Relaxed structures: SrPdZn

In SrPdZn, a fraction x of the Pd atoms was replaced by Au. Every composition used one cell of 12 atoms with 4 of these sites, and the atoms and the lattice relaxed.

SrPdZn (Pnma), relaxed in PBEsol (our DFT code):
{"group": "Pnma", "cell": {"a": 7.415, "b": 4.481, "c": 7.767}, "sites": [["Pd", "4c", 0.1941, 0.75, 0.5953], ["Sr", "4c", 0.0085, 0.25, 0.8053], ["Zn", "4c", 0.1709, 0.25, 0.4181]]}

SrPdZn (Pnma), relaxed in SOGGA (VASP):
{"group": "Pnma", "cell": {"a": 7.394, "b": 4.483, "c": 7.728}, "sites": [["Pd", "4c", 0.192, 0.75, 0.5947], ["Sr", "4c", 0.0076, 0.25, 0.8058], ["Zn", "4c", 0.1715, 0.25, 0.4177]]}

SrPdZn (Pnma), relaxed in r2SCAN+D3(BJ) (our DFT code):
{"group": "Pnma", "cell": {"a": 7.447, "b": 4.491, "c": 7.788}, "sites": [["Pd", "4c", 0.1942, 0.75, 0.5946], ["Sr", "4c", 0.0086, 0.25, 0.8052], ["Zn", "4c", 0.1718, 0.25, 0.4181]]}

SrPdZn (Pnma), relaxed in HSE06 (our DFT code):
{"group": "Pnma", "cell": {"a": 7.563, "b": 4.531, "c": 7.999}, "sites": [["Pd", "4c", 0.1986, 0.75, 0.5973], ["Sr", "4c", 0.0114, 0.25, 0.8051], ["Zn", "4c", 0.1676, 0.25, 0.4215]]}

Sr4Pd3AuZn4 (Pm), relaxed in PBEsol (our DFT code):
{"group": "Pm", "cell": {"a": 7.419, "b": 4.546, "c": 7.775, "beta": 90.01}, "sites": [["Au", "1b", 0.8015, 0.5, 0.5938], ["Pd", "1a", 0.193, 0, 0.4057], ["Pd", "1a", 0.6919, 0, 0.0942], ["Pd", "1b", 0.3079, 0.5, 0.9059], ["Sr", "1a", 0.4921, 0, 0.6962], ["Sr", "1a", 0.9944, 0, 0.8062], ["Sr", "1b", 0.0093, 0.5, 0.1948], ["Sr", "1b", 0.5044, 0.5, 0.3024], ["Zn", "1a", 0.3276, 0, 0.0831], ["Zn", "1a", 0.8294, 0, 0.4101], ["Zn", "1b", 0.1788, 0.5, 0.5833], ["Zn", "1b", 0.6697, 0.5, 0.9243]]}

Sr4Pd3AuZn4 (Pm), relaxed in r2SCAN+D3(BJ) (our DFT code):
{"group": "Pm", "cell": {"a": 7.444, "b": 4.56, "c": 7.794, "beta": 90.02}, "sites": [["Au", "1a", 0.8009, 0, 0.4067], ["Pd", "1a", 0.3082, 0, 0.0938], ["Pd", "1b", 0.193, 0.5, 0.594], ["Pd", "1b", 0.6919, 0.5, 0.9061], ["Sr", "1a", 0.0094, 0, 0.8051], ["Sr", "1a", 0.5045, 0, 0.6975], ["Sr", "1b", 0.4923, 0.5, 0.3041], ["Sr", "1b", 0.994, 0.5, 0.1937], ["Zn", "1a", 0.1792, 0, 0.4165], ["Zn", "1a", 0.6704, 0, 0.0756], ["Zn", "1b", 0.3273, 0.5, 0.9169], ["Zn", "1b", 0.829, 0.5, 0.5899]]}

Sr4Pd3AuZn4 (Pm), relaxed in HSE06 (our DFT code):
{"group": "Pm", "cell": {"a": 7.584, "b": 4.602, "c": 7.988, "beta": 90.05}, "sites": [["Au", "1b", 0.7973, 0.5, 0.5946], ["Pd", "1a", 0.196, 0, 0.4045], ["Pd", "1a", 0.6959, 0, 0.0956], ["Pd", "1b", 0.305, 0.5, 0.9051], ["Sr", "1a", 0.4897, 0, 0.6969], ["Sr", "1a", 0.9921, 0, 0.8053], ["Sr", "1b", 0.0115, 0.5, 0.1957], ["Sr", "1b", 0.5066, 0.5, 0.3016], ["Zn", "1a", 0.3294, 0, 0.0807], ["Zn", "1a", 0.8305, 0, 0.4121], ["Zn", "1b", 0.1778, 0.5, 0.5812], ["Zn", "1b", 0.6683, 0.5, 0.9266]]}

Sr2PdAuZn2 (Pmc21), relaxed in PBEsol (our DFT code):
{"group": "Pmc2_1", "cell": {"a": 4.621, "b": 7.782, "c": 7.394}, "sites": [["Au", "2a", 0, 0.3423, 0.8025], ["Pd", "2b", 0.5, 0.1575, 0.1918], ["Sr", "2a", 0, 0.0518, 0.5051], ["Sr", "2b", 0.5, 0.4452, 0.495], ["Zn", "2a", 0, 0.3256, 0.1771], ["Zn", "2b", 0.5, 0.1606, 0.8285]]}

Sr2PdAuZn2 (Pmc21), relaxed in SOGGA (VASP):
{"group": "Pmc2_1", "cell": {"a": 4.614, "b": 7.746, "c": 7.374}, "sites": [["Au", "2a", 0, 0.3421, 0.8045], ["Pd", "2b", 0.5, 0.1579, 0.1905], ["Sr", "2a", 0, 0.0525, 0.5048], ["Sr", "2b", 0.5, 0.4443, 0.4955], ["Zn", "2a", 0, 0.3266, 0.1767], ["Zn", "2b", 0.5, 0.1604, 0.828]]}

Sr2PdAuZn2 (Pmc21), relaxed in r2SCAN+D3(BJ) (our DFT code):
{"group": "Pmc2_1", "cell": {"a": 4.634, "b": 7.806, "c": 7.42}, "sites": [["Au", "2a", 0, 0.3424, 0.8017], ["Pd", "2b", 0.5, 0.1574, 0.1921], ["Sr", "2a", 0, 0.052, 0.5054], ["Sr", "2b", 0.5, 0.4449, 0.4948], ["Zn", "2a", 0, 0.3255, 0.1774], ["Zn", "2b", 0.5, 0.1608, 0.8286]]}

Sr2PdAuZn2 (Pmc21), relaxed in HSE06 (our DFT code):
{"group": "Pmc2_1", "cell": {"a": 4.702, "b": 7.972, "c": 7.544}, "sites": [["Au", "2a", 0, 0.3423, 0.7995], ["Pd", "2b", 0.5, 0.1571, 0.1945], ["Sr", "2a", 0, 0.0509, 0.5068], ["Sr", "2b", 0.5, 0.446, 0.4929], ["Zn", "2a", 0, 0.324, 0.1763], ["Zn", "2b", 0.5, 0.1625, 0.8299]]}

Sr4PdAu3Zn4 (Pm), relaxed in PBEsol (our DFT code):
{"group": "Pm", "cell": {"a": 7.44, "b": 4.634, "c": 7.827, "beta": 90.02}, "sites": [["Au", "1a", 0.6985, 0, 0.0927], ["Au", "1b", 0.3022, 0.5, 0.9083], ["Au", "1b", 0.8012, 0.5, 0.5932], ["Pd", "1a", 0.1936, 0, 0.4071], ["Sr", "1a", 0.4926, 0, 0.6945], ["Sr", "1a", 0.9978, 0, 0.8015], ["Sr", "1b", 0.0056, 0.5, 0.199], ["Sr", "1b", 0.5035, 0.5, 0.3032], ["Zn", "1a", 0.3207, 0, 0.0884], ["Zn", "1a", 0.8339, 0, 0.4197], ["Zn", "1b", 0.1761, 0.5, 0.5739], ["Zn", "1b", 0.6743, 0.5, 0.9186]]}

Sr4PdAu3Zn4 (Pm), relaxed in r2SCAN+D3(BJ) (our DFT code):
{"group": "Pm", "cell": {"a": 7.476, "b": 4.648, "c": 7.842, "beta": 90.03}, "sites": [["Au", "1a", 0.6996, 0, 0.0917], ["Au", "1b", 0.3017, 0.5, 0.9093], ["Au", "1b", 0.8001, 0.5, 0.5928], ["Pd", "1a", 0.1936, 0, 0.4075], ["Sr", "1a", 0.4925, 0, 0.6949], ["Sr", "1a", 0.998, 0, 0.8013], ["Sr", "1b", 0.0053, 0.5, 0.1991], ["Sr", "1b", 0.5038, 0.5, 0.3026], ["Zn", "1a", 0.3196, 0, 0.0883], ["Zn", "1a", 0.8332, 0, 0.4201], ["Zn", "1b", 0.1774, 0.5, 0.5735], ["Zn", "1b", 0.6751, 0.5, 0.9188]]}

Sr4PdAu3Zn4 (Pm), relaxed in HSE06 (our DFT code):
{"group": "Pm", "cell": {"a": 7.594, "b": 4.716, "c": 8.021, "beta": 90.02}, "sites": [["Au", "1a", 0.2998, 0, 0.0914], ["Au", "1a", 0.798, 0, 0.4064], ["Au", "1b", 0.7019, 0.5, 0.9069], ["Pd", "1b", 0.196, 0.5, 0.5936], ["Sr", "1a", 0.007, 0, 0.8002], ["Sr", "1a", 0.5053, 0, 0.6978], ["Sr", "1b", 0.4907, 0.5, 0.3049], ["Sr", "1b", 0.9958, 0.5, 0.1994], ["Zn", "1a", 0.1745, 0, 0.428], ["Zn", "1a", 0.6737, 0, 0.0802], ["Zn", "1b", 0.3211, 0.5, 0.9131], ["Zn", "1b", 0.8361, 0.5, 0.5781]]}

SrAuZn (Pnma), relaxed in PBEsol (our DFT code):
{"group": "Pnma", "cell": {"a": 7.572, "b": 4.643, "c": 7.801}, "sites": [["Au", "4c", 0.1978, 0.75, 0.5911], ["Sr", "4c", 0.0036, 0.25, 0.8006], ["Zn", "4c", 0.1769, 0.25, 0.4188]]}

SrAuZn (Pnma), relaxed in SOGGA (VASP):
{"group": "Pnma", "cell": {"a": 7.53, "b": 4.639, "c": 7.762}, "sites": [["Au", "4c", 0.1957, 0.75, 0.5916], ["Sr", "4c", 0.0031, 0.25, 0.8024], ["Zn", "4c", 0.1753, 0.25, 0.4185]]}

SrAuZn (Pnma), relaxed in r2SCAN+D3(BJ) (our DFT code):
{"group": "Pnma", "cell": {"a": 7.617, "b": 4.638, "c": 7.836}, "sites": [["Au", "4c", 0.1995, 0.75, 0.5908], ["Sr", "4c", 0.004, 0.25, 0.8003], ["Zn", "4c", 0.1776, 0.25, 0.4193]]}

SrAuZn (Pnma), relaxed in HSE06 (our DFT code):
{"group": "Pnma", "cell": {"a": 7.778, "b": 4.705, "c": 7.991}, "sites": [["Au", "4c", 0.2009, 0.75, 0.5903], ["Sr", "4c", 0.0051, 0.25, 0.7986], ["Zn", "4c", 0.1781, 0.25, 0.4201]]}
